Relaxed point defects in Ca2GeO4 (Pnma)

Each is one defect in a periodic cell, named by the atoms that it adds and removes. Nearby atoms may have rearranged, and its site needn't be the most stable one. Unless it was free, the lattice is the bulk crystal's, which may come from another functional.

O in place of one Ge atom (Ca32Ge15O65, charge +2), loosely relaxed in r2SCAN:
112
Lattice="0 -6.7777 -10.4765 0 6.7777 -10.4765 11.3875 -6.7777 0" pbc="T T T"
O 1.911 -0.321 -19.447
Ge 1.111 -1.728 -18.684
Ca 5.722 -3.401 -18.352
Ge 10.305 -5.103 -17.975
O 9.539 -6.514 -17.195
O 9.524 -3.697 -17.2
O 0.557 1.693 -17.219
O 6.78 -1.695 -17.122
O 3.851 -3.642 -16.86
O 1.132 -1.693 -16.921
O 6.235 -5.086 -16.84
Ge 4.611 -5.06 -16.076
Ca 11.383 -6.798 -15.705
Ca 8.211 -5.11 -15.68
Ca 11.362 -3.387 -15.707
Ca 3.197 -1.775 -15.65
Ge 6.826 -1.734 -15.361
O 7.523 -7.084 -14.6
O 7.596 -3.135 -14.575
O 5.197 -1.742 -14.593
O 10.338 -5.105 -14.49
O 4.62 -5.084 -14.317
O 10.853 -8.492 -14.187
O 1.873 -3.118 -14.218
O 1.873 -0.317 -14.214
Ge 1.09 -1.718 -13.428
Ca 2.465 1.687 -13.177
Ca 8.847 -8.469 -13.085
Ca 5.65 -6.805 -13.114
Ca 2.501 -5.092 -13.113
Ca 5.727 -3.435 -13.078
Ca 5.772 -0.061 -13.112
Ca 8.897 -1.738 -13.042
Ge 10.291 -5.111 -12.732
O 9.463 -10.468 -11.959
O 0.502 -5.075 -11.975
O 0.543 1.665 -11.98
O 6.733 -8.489 -11.89
O 9.529 -6.527 -11.949
O 9.518 -3.711 -11.941
O 6.787 -1.723 -11.884
O 1.077 -1.741 -11.659
O 3.85 0.299 -11.721
O 6.242 1.685 -11.669
O 3.841 3.086 -11.717
O 1.082 5.049 -11.694
O 3.795 -6.509 -11.613
O 6.212 -5.137 -11.577
O 3.812 -3.689 -11.549
Ge 4.613 1.697 -10.898
Ge 4.587 -5.124 -10.816
Ca 11.24 -10.167 -10.554
Ca 3.242 -1.616 -10.585
Ca 3.201 -8.508 -10.534
Ca 0.002 -0.016 -10.481
Ca 0.001 3.366 -10.469
Ca 0.01 6.748 -10.48
Ca 8.206 -5.096 -10.44
Ca 8.183 1.661 -10.426
Ge 6.805 -8.48 -10.13
Ge 6.817 -1.707 -10.125
O 7.595 -9.883 -9.355
O 5.167 -1.65 -9.422
O 10.366 -11.866 -9.259
O 5.181 -8.456 -9.347
O 7.595 -7.084 -9.332
O 7.512 -3.141 -9.315
O 7.592 -0.309 -9.335
O 10.326 -5.121 -9.249
O 4.643 1.704 -9.14
O 4.624 -5.156 -9.045
O 1.905 -0.233 -9.018
O 1.884 3.659 -9.012
O 11.022 -8.593 -8.933
O 10.866 -1.714 -8.949
O 2.346 -2.93 -8.486
Ge 1.16 -1.527 -8.081
Ca 5.778 -6.786 -7.871
Ca 5.562 -3.341 -7.934
Ca 5.678 0.007 -7.878
Ca 2.523 1.749 -7.885
Ca 8.913 -8.507 -7.815
Ca 2.526 -5.226 -7.836
Ca 8.864 -1.715 -7.809
Ge 10.273 -5.097 -7.49
O 3.283 -3.042 -7.307
O 9.472 -6.498 -6.715
O 9.485 -3.698 -6.701
O 6.701 -1.738 -6.676
O 0.518 1.674 -6.734
O 0.996 -1.579 -6.358
O 3.812 0.332 -6.397
O 3.974 -6.296 -6.176
O 5.97 -5.036 -6.185
O 4.631 -5.119 -5.565
Ca 3.128 -1.566 -5.291
Ca 11.313 -6.747 -5.157
Ca 11.384 -3.389 -5.241
Ca 8.212 -5.084 -5.146
Ge 6.763 -1.709 -4.919
O 4.729 -5.24 -4.151
O 5.12 -1.747 -4.183
O 7.595 -7.09 -4.118
O 7.548 -3.109 -4.128
O 10.271 -5.052 -4.006
O 1.898 -3.104 -3.802
O 10.863 -8.496 -3.706
O 1.858 -0.279 -3.741
Ge 1.117 -1.717 -2.976
Ca 5.719 -3.385 -2.662
Ge 10.255 -5.104 -2.251
O 9.503 -6.514 -1.467

O in place of one Ge atom (Ca32Ge15O65, charge -2), loosely relaxed in r2SCAN:
112
Lattice="0 -6.7777 -10.4765 0 6.7777 -10.4765 11.3875 -6.7777 0" pbc="T T T"
O 1.718 -0.241 -19.58
Ge 1.083 -1.652 -18.69
Ca 5.59 -3.315 -18.335
Ge 10.3 -5.088 -17.966
O 3.66 -0.363 -17.463
O 9.501 -6.484 -17.187
O 9.541 -3.67 -17.182
O 0.537 1.679 -17.196
O 6.813 -1.774 -17.109
O 3.776 -3.747 -16.851
O 0.935 -1.691 -16.939
O 6.218 -5.063 -16.841
Ge 4.596 -5.116 -16.068
Ca 3.173 -1.685 -15.865
Ca 11.359 -6.782 -15.691
Ca 8.198 -5.05 -15.686
Ca 0.003 -3.395 -15.702
Ge 6.788 -1.709 -15.361
O 7.605 -7.015 -14.555
O 5.149 -1.697 -14.62
O 10.317 -5.058 -14.473
O 7.553 -3.108 -14.536
O 4.648 -5.09 -14.307
O 10.858 -8.473 -14.188
O 1.853 -3.138 -14.213
O 1.866 -0.297 -14.239
Ge 1.115 -1.71 -13.451
Ca 5.657 0.062 -13.206
Ca 2.496 1.711 -13.218
Ca 2.517 -5.091 -13.126
Ca 5.662 -3.353 -13.084
Ca 8.894 -8.469 -13.04
Ca 5.759 -6.725 -13.038
Ca 8.843 -1.686 -13.041
Ge 10.276 -5.066 -12.709
O 0.529 -5.123 -11.975
O 0.535 1.684 -11.977
O 9.548 -10.438 -11.935
O 6.806 -8.477 -11.901
O 9.501 -6.475 -11.937
O 9.521 -3.654 -11.921
O 6.702 -1.628 -11.886
O 1.074 -1.711 -11.687
O 3.812 0.311 -11.667
O 6.202 1.729 -11.657
O 1.036 5.08 -11.688
O 3.843 -6.46 -11.62
O 3.8 -3.654 -11.634
O 3.787 3.138 -11.634
O 6.228 -5.019 -11.544
Ge 4.576 1.725 -10.88
Ge 4.579 -5.042 -10.806
Ca 3.178 -8.407 -10.472
Ca 11.368 -6.809 -10.475
Ca 3.198 -1.686 -10.504
Ca 11.29 -0.032 -10.482
Ca 0.027 3.373 -10.45
Ca 0.079 -3.442 -10.44
Ca 8.176 1.711 -10.449
Ca 8.181 -5.074 -10.304
Ge 6.833 -8.499 -10.133
Ge 6.767 -1.666 -10.118
O 5.194 -8.475 -9.453
O 7.68 -7.137 -9.39
O 7.603 -3.034 -9.361
O 7.544 -9.931 -9.325
O 5.152 -1.689 -9.345
O 7.543 -0.245 -9.349
O 10.298 -11.862 -9.249
O 10.365 -5.1 -9.238
O 4.58 -5.036 -9.066
O 4.619 1.703 -9.117
O 10.883 -8.516 -8.963
O 1.936 -3.108 -8.956
O 10.826 -1.731 -8.979
O 1.865 -0.283 -8.999
O 1.888 3.713 -8.971
Ge 1.13 -1.713 -8.204
Ca 5.698 0.014 -7.874
Ca 2.516 1.696 -7.91
Ca 8.878 -8.462 -7.816
Ca 5.675 -6.759 -7.77
Ca 8.87 -1.721 -7.806
Ca 2.636 -5.343 -7.736
Ca 5.733 -3.486 -7.717
Ge 10.329 -5.094 -7.475
O 6.801 -5.113 -6.931
O 9.636 -6.544 -6.707
O 9.597 -3.662 -6.712
O 0.584 1.696 -6.725
O 6.761 -1.632 -6.617
O 1.107 -1.698 -6.441
O 3.838 0.242 -6.374
O 3.956 -3.786 -6.037
Ca 8.144 -5.083 -5.299
O 4.034 -5.033 -5.267
Ca 0.003 -3.382 -5.245
Ca 3.203 -1.7 -5.212
Ca 0.028 0.01 -5.23
Ge 6.808 -1.636 -4.862
O 7.556 -7.074 -4.108
O 7.572 -3.056 -4.101
O 5.182 -1.583 -4.088
O 10.35 -5.086 -4.015
O 4.585 -4.872 -3.884
O 1.838 -3.087 -3.757
O 10.832 -8.459 -3.729
O 1.881 -0.295 -3.738
Ge 1.07 -1.688 -2.963
Ca 5.684 -3.317 -2.645
Ge 10.287 -5.073 -2.264
O 9.469 -6.47 -1.501

O in place of one Ge atom (Ca32Ge15O65, charge -4), loosely relaxed in r2SCAN:
112
Lattice="0 -6.7777 -10.4765 0 6.7777 -10.4765 11.3875 -6.7777 0" pbc="T T T"
Ca 11.338 -6.761 -20.919
O 1.748 -0.18 -19.526
Ge 1.178 -1.629 -18.643
Ca 5.479 -3.173 -18.267
Ge 10.291 -5.062 -17.938
O 3.702 -1.201 -17.906
O 0.54 1.745 -17.197
O 9.533 -6.48 -17.149
O 9.504 -3.683 -17.124
O 6.852 -1.694 -17.098
O 3.62 0.087 -17.133
O 0.977 -1.671 -16.894
O 6.225 -5.004 -16.831
O 3.727 -3.76 -16.757
Ge 4.622 -5.099 -16.027
Ca 3.186 -1.69 -15.773
Ca 11.377 -10.154 -15.683
Ca 8.206 -5.061 -15.656
Ca 11.37 -3.365 -15.658
Ca 0.038 0.038 -15.696
Ge 6.838 -1.683 -15.346
O 7.554 -7.01 -14.554
O 5.196 -1.743 -14.618
O 7.619 -3.092 -14.542
O 10.35 -5.095 -14.412
O 4.683 -5.101 -14.266
O 10.856 -8.44 -14.206
O 1.845 -3.101 -14.194
O 1.869 -0.274 -14.226
Ge 1.097 -1.667 -13.437
Ca 5.627 0.08 -13.159
Ca 2.627 1.724 -13.201
Ca 8.892 -8.447 -13.059
Ca 2.501 -5.053 -13.107
Ca 5.752 -3.375 -13.085
Ca 5.715 -6.802 -13.039
Ca 8.872 -1.687 -13.007
Ge 10.363 -5.118 -12.641
O 9.469 -10.444 -11.969
O 0.503 -5.07 -11.966
O 6.877 -8.46 -11.9
O 9.579 -6.519 -11.869
O 9.573 -3.688 -11.899
O 6.793 -1.673 -11.878
O 0.603 1.668 -11.891
O 3.884 -3.655 -11.685
O 1.053 -1.67 -11.685
O 1.075 5.123 -11.657
O 3.826 -6.462 -11.629
O 6.271 -5.084 -11.564
O 3.79 0.31 -11.52
O 6.217 1.722 -11.51
O 3.788 3.175 -11.528
Ge 4.615 -5.058 -10.847
Ge 4.571 1.747 -10.804
Ca 3.208 -1.73 -10.52
Ca 11.296 -10.111 -10.438
Ca 3.229 -8.392 -10.397
Ca 8.177 1.72 -10.408
Ca 0.079 3.399 -10.426
Ca 8.239 -5.07 -10.331
Ca 0.14 -0.06 -10.271
Ge 6.933 -8.472 -10.132
Ge 6.834 -1.666 -10.114
O 5.287 -8.436 -9.51
O 7.649 -3.043 -9.354
O 5.202 -1.658 -9.412
O 7.661 -9.875 -9.302
O 7.732 -7.089 -9.35
O 1.8 -3.296 -9.294
O 7.593 -0.25 -9.314
O 10.27 -11.856 -9.217
O 10.404 -5.074 -9.208
O 4.592 -5.05 -9.108
O 4.61 1.774 -9.03
O 10.897 -1.703 -8.929
O 2.07 -0.45 -8.873
O 1.912 3.706 -8.94
O 11.069 -8.538 -8.826
Ge 1.513 -1.982 -8.044
Ca 2.541 -5.026 -7.921
Ca 5.667 0.038 -7.885
Ca 9.007 -8.461 -7.812
Ca 5.679 -6.694 -7.77
Ca 8.887 -1.704 -7.799
Ca 2.524 1.638 -7.848
Ca 5.48 -3.336 -7.738
Ge 10.313 -5.062 -7.448
O 3.168 -2.752 -7.226
O 6.522 -4.958 -6.808
O 9.531 -6.465 -6.692
O 9.574 -3.63 -6.695
O 0.559 1.703 -6.689
O 6.752 -1.599 -6.634
O 0.912 -1.673 -6.364
O 3.867 0.275 -6.338
Ca 8.029 -5.042 -5.313
Ca 3.134 -1.656 -5.281
Ca 11.331 -6.776 -5.216
Ge 6.786 -1.646 -4.878
O 7.605 -7.062 -4.082
O 7.602 -3.032 -4.121
O 5.153 -1.644 -4.133
O 10.318 -5.06 -4.005
O 10.84 -8.448 -3.664
O 1.853 -3.06 -3.728
O 1.843 -0.233 -3.723
O 4.642 -5.038 -3.588
Ge 1.098 -1.655 -2.938
Ca 5.66 -3.417 -2.663
Ge 10.265 -5.071 -2.254
O 9.488 -6.476 -1.461

O in place of one Ge atom (Ca32Ge15O65, charge -6), loosely relaxed in r2SCAN:
112
Lattice="0 -6.7777 -10.4765 0 6.7777 -10.4765 11.3875 -6.7777 0" pbc="T T T"
O 1.756 -0.35 -19.577
Ge 1.075 -1.718 -18.663
Ca 5.705 -3.372 -18.318
Ge 10.207 -5.199 -17.956
O 3.743 -0.333 -17.411
O 0.458 1.397 -17.305
O 9.506 -3.764 -17.201
O 9.404 -6.58 -17.14
O 6.874 -1.764 -17.1
O 0.982 -1.775 -16.908
O 6.246 -5.106 -16.806
O 3.905 -3.584 -16.818
Ge 4.652 -4.975 -15.996
Ca 3.238 -1.599 -15.809
Ca 11.304 -6.894 -15.698
Ca 8.241 -5.055 -15.651
Ge 6.831 -1.717 -15.348
O 5.212 -1.719 -14.573
O 7.578 -7.039 -14.542
O 10.44 -5.133 -14.52
O 7.575 -3.137 -14.53
O 10.843 -8.56 -14.169
O 4.714 -5.007 -14.227
O 1.855 -3.173 -14.206
O 1.821 -0.336 -14.245
O 4.731 1.661 -13.999
Ge 1.109 -1.751 -13.43
Ca 2.682 1.653 -13.257
Ca 2.51 -5.102 -13.11
Ca 8.932 -1.754 -13.079
Ca 5.766 0.056 -13.106
Ca 8.869 -8.512 -13.027
Ca 5.722 -6.76 -13.045
Ca 5.723 -3.33 -13.008
Ge 10.398 -5.133 -12.76
O 9.553 -6.518 -11.99
O 9.583 -3.737 -12.004
O 0.606 1.65 -11.952
O 9.495 -10.477 -11.915
O 6.811 -8.462 -11.872
O 0.523 -5.109 -11.926
O 6.896 -1.673 -11.906
O 1.082 -1.755 -11.682
O 3.842 -6.496 -11.614
O 3.818 -3.687 -11.646
O 1.015 5.083 -11.639
O 6.236 -5.068 -11.516
O 3.907 0.199 -11.514
O 6.246 1.753 -11.492
O 3.78 3.089 -11.502
Ge 4.576 -5.067 -10.795
Ge 4.597 1.673 -10.796
Ca 3.196 -8.469 -10.433
Ca 8.254 -5.11 -10.399
Ca 11.376 -3.431 -10.449
Ca 3.295 -1.756 -10.364
Ca 0.01 -0.092 -10.406
Ca 11.319 -0.043 -10.44
Ca 8.174 1.652 -10.381
Ca 0.022 -3.397 -10.331
Ge 6.87 -8.495 -10.106
Ge 6.966 -1.759 -10.136
O 8.067 -3.01 -9.569
O 5.368 -2.026 -9.465
O 5.234 -8.497 -9.413
O 7.716 -7.123 -9.371
O 7.63 -9.91 -9.314
O 7.508 -0.278 -9.281
O 10.238 -11.943 -9.241
O 10.348 -5.115 -9.219
O 4.523 -5.102 -9.066
O 1.861 -3.213 -9.091
O 1.809 -0.154 -9.103
O 4.614 1.676 -9.023
O 1.853 3.64 -8.95
O 11.015 -8.502 -8.902
O 10.814 -1.745 -8.918
Ge 1.59 -1.696 -8.124
Ca 5.343 -0.236 -7.86
Ca 9.043 -8.516 -7.819
Ca 8.787 -1.781 -7.764
Ca 2.507 1.656 -7.845
Ca 5.721 -6.7 -7.745
Ca 2.569 -5.385 -7.717
O 3.445 -1.575 -7.745
Ge 10.296 -5.111 -7.459
Ca 4.974 -3.434 -7.441
O 6.501 -4.899 -6.826
O 9.496 -6.502 -6.699
O 9.578 -3.678 -6.671
O 0.534 1.649 -6.688
O 6.639 -1.697 -6.603
O 0.964 -1.598 -6.447
O 2.907 -3.811 -6.173
O 3.723 0.474 -6.175
Ca 0.716 -3.601 -5.437
Ca 3.161 -1.681 -5.385
Ca 7.994 -5.039 -5.335
Ca 11.283 -6.868 -5.206
Ca 0.016 3.307 -5.191
Ge 6.765 -1.656 -4.857
O 7.656 -7.103 -4.127
O 7.576 -3.047 -4.086
O 5.14 -1.614 -4.098
O 10.323 -5.107 -3.971
O 10.889 -8.584 -3.734
O 1.794 -0.242 -3.697
O 2.006 -3.044 -3.584
Ge 1.092 -1.696 -2.929
Ca 5.603 -3.409 -2.65
Ge 10.285 -5.094 -2.218
O 9.499 -6.52 -1.47

O in place of one Ge atom (Ca32Ge15O65, charge +1, atomic moments summing to 0.8 μB), loosely relaxed in r2SCAN:
112
Lattice="0 -6.7777 -10.4765 0 6.7777 -10.4765 11.3875 -6.7777 0" pbc="T T T"
O 1.888 -0.304 -19.446
Ge 1.098 -1.715 -18.683
Ca 5.71 -3.383 -18.347
Ge 10.302 -5.105 -17.966
O 9.54 -6.519 -17.188
O 9.511 -3.7 -17.201
O 0.547 1.697 -17.198
O 6.784 -1.724 -17.105
O 3.838 -3.64 -16.853
O 1.118 -1.675 -16.921
O 6.228 -5.08 -16.841
O 3.909 0.434 -16.631
Ge 4.605 -5.055 -16.075
Ca 11.372 -6.795 -15.686
Ca 8.197 -5.115 -15.681
Ca 0.02 -3.389 -15.721
Ca 11.335 -3.38 -15.698
Ca 3.202 -1.73 -15.665
Ge 6.825 -1.74 -15.348
O 7.521 -7.087 -14.587
O 7.606 -3.139 -14.562
O 5.194 -1.761 -14.586
O 10.317 -5.099 -14.479
O 4.632 -5.087 -14.316
O 10.849 -8.498 -14.176
O 1.877 -3.118 -14.215
O 1.86 -0.317 -14.203
Ge 1.09 -1.725 -13.424
Ca 2.454 1.676 -13.167
Ca 8.833 -8.482 -13.073
Ca 5.654 -6.814 -13.106
Ca 2.513 -5.092 -13.124
Ca 5.734 -3.436 -13.066
Ca 5.742 -0.057 -13.123
Ca 8.887 -1.719 -13.041
Ge 10.263 -5.105 -12.72
O 0.517 -5.085 -11.974
O 0.521 1.662 -11.981
O 9.502 -10.457 -11.946
O 6.712 -8.51 -11.883
O 9.506 -6.525 -11.946
O 9.504 -3.699 -11.932
O 6.783 -1.704 -11.893
O 1.08 -1.747 -11.654
O 3.834 0.296 -11.693
O 6.232 1.683 -11.668
O 3.827 3.088 -11.702
O 1.079 5.047 -11.696
O 3.789 -6.516 -11.631
O 6.202 -5.14 -11.561
O 3.807 -3.692 -11.563
Ge 4.607 1.699 -10.892
Ge 4.565 -5.131 -10.813
Ca 3.248 -1.628 -10.562
Ca 11.279 -10.188 -10.538
Ca 3.197 -8.493 -10.521
Ca 11.373 -6.802 -10.488
Ca 11.383 -3.413 -10.469
Ca 0.002 6.752 -10.478
Ca 8.192 -5.1 -10.397
Ca 8.189 1.679 -10.436
Ge 6.783 -8.479 -10.117
Ge 6.827 -1.68 -10.132
O 7.571 -9.895 -9.354
O 5.182 -1.64 -9.434
O 5.163 -8.457 -9.345
O 7.606 -7.1 -9.342
O 7.552 -3.104 -9.347
O 7.595 -0.278 -9.339
O 10.364 -11.868 -9.25
O 10.348 -5.124 -9.246
O 4.572 -5.164 -9.055
O 4.642 1.705 -9.134
O 10.858 -1.711 -8.957
O 1.894 -0.241 -9.007
O 1.876 3.67 -9.003
O 10.998 -8.591 -8.943
O 2.29 -2.958 -8.502
Ge 1.134 -1.534 -8.086
Ca 5.617 -3.384 -7.915
Ca 5.677 0.001 -7.875
Ca 2.536 1.753 -7.894
Ca 8.885 -8.493 -7.815
Ca 5.771 -6.737 -7.782
Ca 2.561 -5.25 -7.766
Ca 8.856 -1.729 -7.806
Ge 10.315 -5.1 -7.485
O 3.279 -3.008 -7.37
O 9.557 -6.523 -6.721
O 6.512 -4.989 -6.667
O 9.568 -3.676 -6.714
O 6.712 -1.694 -6.665
O 0.564 1.675 -6.731
O 0.986 -1.598 -6.363
O 3.805 0.336 -6.39
O 4.49 -5.15 -5.452
Ca 3.125 -1.584 -5.317
Ca 11.338 -6.74 -5.158
Ca 8.196 -5.077 -5.225
Ge 6.762 -1.715 -4.912
O 5.111 -1.748 -4.189
O 7.579 -7.087 -4.113
O 4.576 -5.298 -4.082
O 7.536 -3.114 -4.113
O 10.307 -5.043 -4.005
O 1.886 -3.111 -3.805
O 10.863 -8.483 -3.697
O 1.877 -0.29 -3.744
Ge 1.121 -1.718 -2.978
Ca 5.686 -3.403 -2.682
Ge 10.27 -5.097 -2.255
O 9.508 -6.502 -1.471

O in place of one Ge atom (Ca32Ge15O65, charge -1, atomic moments summing to 0.8 μB), loosely relaxed in r2SCAN:
112
Lattice="0 -6.7777 -10.4765 0 6.7777 -10.4765 11.3875 -6.7777 0" pbc="T T T"
O 1.818 -0.283 -19.505
Ge 1.079 -1.696 -18.695
Ca 5.664 -3.368 -18.351
Ge 10.298 -5.084 -17.969
O 9.518 -6.49 -17.19
O 9.535 -3.67 -17.186
O 3.718 -0.096 -17.224
O 0.542 1.69 -17.209
O 6.801 -1.762 -17.116
O 3.808 -3.712 -16.872
O 1.013 -1.703 -16.939
O 6.229 -5.08 -16.842
Ge 4.603 -5.097 -16.08
Ca 3.174 -1.733 -15.781
Ca 11.381 -6.782 -15.705
Ca 8.209 -5.065 -15.682
Ge 6.803 -1.711 -15.365
O 7.596 -7.028 -14.56
O 5.16 -1.709 -14.625
O 10.332 -5.073 -14.483
O 7.564 -3.112 -14.547
O 4.641 -5.083 -14.319
O 10.858 -8.47 -14.196
O 1.858 -3.129 -14.217
O 1.879 -0.301 -14.237
Ge 1.107 -1.706 -13.449
Ca 5.664 0.031 -13.197
Ca 2.487 1.712 -13.196
Ca 5.742 -6.735 -13.06
Ca 2.518 -5.086 -13.13
Ca 5.681 -3.369 -13.088
Ca 8.887 -8.474 -13.04
Ca 8.852 -1.688 -13.038
Ge 10.279 -5.08 -12.722
O 0.541 -5.107 -11.968
O 0.535 1.685 -11.982
O 9.543 -10.446 -11.94
O 6.768 -8.481 -11.894
O 9.507 -6.486 -11.941
O 9.514 -3.67 -11.938
O 6.706 -1.642 -11.884
O 1.071 -1.706 -11.688
O 3.818 0.301 -11.679
O 6.213 1.713 -11.681
O 3.807 3.118 -11.654
O 1.044 5.086 -11.684
O 3.837 -6.472 -11.618
O 6.229 -5.041 -11.558
O 3.809 -3.661 -11.636
Ge 4.592 1.707 -10.89
Ge 4.584 -5.054 -10.818
Ca 3.186 -8.447 -10.513
Ca 11.378 -6.798 -10.471
Ca 0.05 -3.42 -10.452
Ca 3.201 -1.688 -10.518
Ca 11.348 -0.013 -10.468
Ca 8.185 1.699 -10.455
Ca 0.004 3.376 -10.469
Ca 8.191 -5.079 -10.351
Ge 6.803 -8.489 -10.129
Ge 6.765 -1.679 -10.117
O 5.169 -8.475 -9.402
O 7.64 -7.116 -9.382
O 7.584 -3.059 -9.352
O 10.314 -11.862 -9.251
O 7.55 -9.915 -9.346
O 5.148 -1.703 -9.344
O 7.543 -0.26 -9.348
O 10.354 -5.094 -9.245
O 4.587 -5.047 -9.072
O 4.635 1.693 -9.129
O 10.886 -8.504 -8.959
O 1.931 -3.109 -8.955
O 10.834 -1.715 -8.98
O 1.879 -0.29 -9.004
O 1.878 3.683 -8.994
Ge 1.131 -1.705 -8.203
Ca 5.691 0.001 -7.875
Ca 2.519 1.69 -7.917
Ca 8.88 -8.461 -7.823
Ca 5.735 -6.733 -7.789
Ca 2.581 -5.199 -7.82
Ca 8.866 -1.71 -7.811
Ca 5.746 -3.476 -7.742
Ge 10.32 -5.088 -7.483
O 6.692 -5.108 -6.803
O 9.605 -6.528 -6.714
O 9.586 -3.656 -6.719
O 0.575 1.696 -6.734
O 6.754 -1.647 -6.624
O 1.112 -1.696 -6.44
O 3.827 0.267 -6.379
O 3.908 -3.842 -6.031
Ca 8.158 -5.081 -5.265
O 3.749 -4.961 -5.169
Ca 0.006 -3.382 -5.239
Ca 3.187 -1.654 -5.206
Ca 0.009 0.007 -5.237
Ca -0.001 3.381 -5.227
Ge 6.807 -1.65 -4.869
O 7.564 -7.079 -4.099
O 7.574 -3.063 -4.095
O 5.175 -1.607 -4.106
O 10.352 -5.087 -4.011
O 4.592 -4.919 -3.983
O 10.835 -8.462 -3.728
O 1.853 -3.078 -3.749
O 1.872 -0.285 -3.742
Ge 1.072 -1.683 -2.962
Ca 5.686 -3.335 -2.664
Ge 10.298 -5.08 -2.257
O 9.504 -6.483 -1.481

O in place of one Ge atom (Ca32Ge15O65, charge -3, atomic moments summing to 0.9 μB), loosely relaxed in r2SCAN:
112
Lattice="0 -6.7777 -10.4765 0 6.7777 -10.4765 11.3875 -6.7777 0" pbc="T T T"
O 1.787 -0.238 -19.476
Ge 1.079 -1.667 -18.669
Ca 5.653 -3.283 -18.302
Ge 10.297 -5.08 -17.944
O 3.855 -0.781 -17.686
O 9.54 -6.499 -17.157
O 0.551 1.718 -17.204
O 9.507 -3.699 -17.139
O 6.863 -1.685 -17.108
O 1.025 -1.679 -16.909
O 3.684 0.333 -16.853
O 6.239 -5.045 -16.83
O 3.807 -3.681 -16.811
Ge 4.623 -5.062 -16.043
Ca 11.375 -10.163 -15.684
Ca 8.213 -5.078 -15.651
Ca 11.379 -3.377 -15.664
Ca 3.185 -1.72 -15.693
Ca 0.015 0.016 -15.694
Ge 6.847 -1.683 -15.352
O 7.616 -3.099 -14.554
O 5.203 -1.738 -14.624
O 7.546 -7.02 -14.549
O 10.349 -5.11 -14.429
O 4.665 -5.074 -14.282
O 10.841 -8.46 -14.203
O 1.849 -3.103 -14.202
O 1.859 -0.295 -14.237
Ge 1.079 -1.679 -13.434
Ca 5.644 0.072 -13.156
Ca 2.623 1.709 -13.214
Ca 5.694 -6.797 -13.059
Ca 2.502 -5.058 -13.104
Ca 5.756 -3.379 -13.082
Ca 8.869 -8.458 -13.046
Ca 8.876 -1.695 -13.009
Ge 10.36 -5.136 -12.66
O 9.456 -10.454 -11.965
O 0.502 -5.058 -11.974
O 6.816 -8.468 -11.886
O 9.576 -6.532 -11.877
O 9.568 -3.706 -11.919
O 6.796 -1.686 -11.878
O 0.599 1.658 -11.91
O 3.882 -3.665 -11.674
O 1.048 -1.677 -11.686
O 1.077 5.121 -11.663
O 3.821 -6.471 -11.613
O 6.263 -5.097 -11.565
O 3.793 0.295 -11.534
O 6.222 1.718 -11.523
O 3.791 3.158 -11.535
Ge 4.615 -5.064 -10.838
Ge 4.576 1.727 -10.817
Ca 11.367 -13.526 -10.456
Ca 3.202 -1.732 -10.53
Ca 0.063 3.387 -10.465
Ca 11.283 -10.105 -10.447
Ca 3.218 -8.429 -10.44
Ca 8.249 -5.069 -10.37
Ca 8.177 1.691 -10.413
Ca 0.146 -0.053 -10.282
Ge 6.885 -8.485 -10.126
Ge 6.82 -1.689 -10.115
O 5.253 -8.443 -9.421
O 7.709 -7.096 -9.364
O 5.186 -1.681 -9.412
O 7.639 -9.883 -9.305
O 1.788 -3.296 -9.294
O 7.622 -3.073 -9.347
O 7.568 -0.269 -9.31
O 10.282 -11.866 -9.224
O 10.399 -5.072 -9.218
O 4.606 -5.063 -9.092
O 10.838 -1.704 -8.966
O 4.622 1.756 -9.043
O 2.07 -0.443 -8.882
O 1.89 3.705 -8.943
O 11.07 -8.529 -8.834
Ge 1.496 -1.966 -8.056
Ca 2.526 -4.982 -7.957
Ca 5.888 -6.641 -7.857
Ca 5.627 0.007 -7.882
Ca 2.527 1.653 -7.862
Ca 9.031 -8.471 -7.816
Ca 8.843 -1.712 -7.796
Ca 5.439 -3.317 -7.723
Ge 10.31 -5.059 -7.458
O 3.167 -2.743 -7.236
O 9.513 -6.457 -6.704
O 6.509 -4.934 -6.742
O 9.577 -3.626 -6.696
O 0.556 1.703 -6.698
O 6.73 -1.611 -6.631
O 0.901 -1.676 -6.374
O 3.828 0.325 -6.337
Ca 8.073 -5.035 -5.257
Ca 3.12 -1.634 -5.288
Ca 11.324 -6.781 -5.222
Ge 6.775 -1.651 -4.875
O 7.615 -7.066 -4.084
O 7.592 -3.033 -4.111
O 5.137 -1.646 -4.142
O 10.301 -5.062 -4.009
O 10.84 -8.46 -3.673
O 1.862 -3.061 -3.734
O 1.833 -0.231 -3.725
O 4.637 -5.066 -3.606
Ge 1.097 -1.661 -2.948
Ca 5.639 -3.43 -2.683
Ge 10.26 -5.073 -2.256
O 9.506 -6.486 -1.457
